Relaxed structures: P-6m2 TaN(10-11) on Cmc21 MoP2(111)

3 cells of TaN(10-11) on 1 of MoP2(111), with [01-1-1] along [1-10]; the film is strained by +1.3% and −0.7% in the plane and +0.1% along its normal. The learned potential PET-MAD placed the film on the substrate, for up to three pairs of terminations. DFT then relaxed up to 6 Å on each side of the interface, with the rest of the substrate held and the rest of the film rigid, and the same atoms of each slab alone.

The strained slab of P-6m2 TaN(10-11) alone (21 N and 21 Ta atoms), relaxed in r2SCAN+rVV10:
42
Lattice="5.8099 0 0 0.857 5.8416 0 0 0 25.6" pbc="T T F"
Ta 0.371 0.275 6.975
Ta 2.594 2.222 6.975
Ta 4.816 4.17 6.975
N 4.798 1.89 7.312
N 1.211 3.837 7.312
N 3.433 5.784 7.312
Ta 3.996 0.556 8.837
Ta 0.408 2.503 8.837
Ta 2.631 4.451 8.837
N 0.364 0.275 9.141
N 2.587 2.222 9.141
N 4.809 4.17 9.141
Ta 1.802 0.862 10.748
Ta 4.024 2.81 10.748
Ta 6.246 4.757 10.748
N 3.974 0.587 11.063
N 0.386 2.534 11.063
N 2.608 4.481 11.063
Ta 5.42 1.164 12.648
Ta 1.832 3.112 12.648
Ta 4.055 5.059 12.648
N 1.779 0.893 12.967
N 4.002 2.84 12.967
N 6.224 4.787 12.967
Ta 3.225 1.469 14.547
Ta 5.447 3.416 14.547
Ta 1.859 5.363 14.547
N 5.386 1.206 14.837
N 1.799 3.153 14.837
N 4.021 5.1 14.837
Ta 1.024 1.78 16.453
Ta 3.246 3.727 16.453
Ta 5.468 5.674 16.453
N 3.196 1.503 16.755
N 5.419 3.45 16.755
N 1.831 5.398 16.755
Ta 2.454 0.084 18.328
Ta 4.676 2.031 18.328
Ta 1.088 3.978 18.328
N 0.949 1.878 18.58
N 3.171 3.825 18.58
N 5.393 5.772 18.58
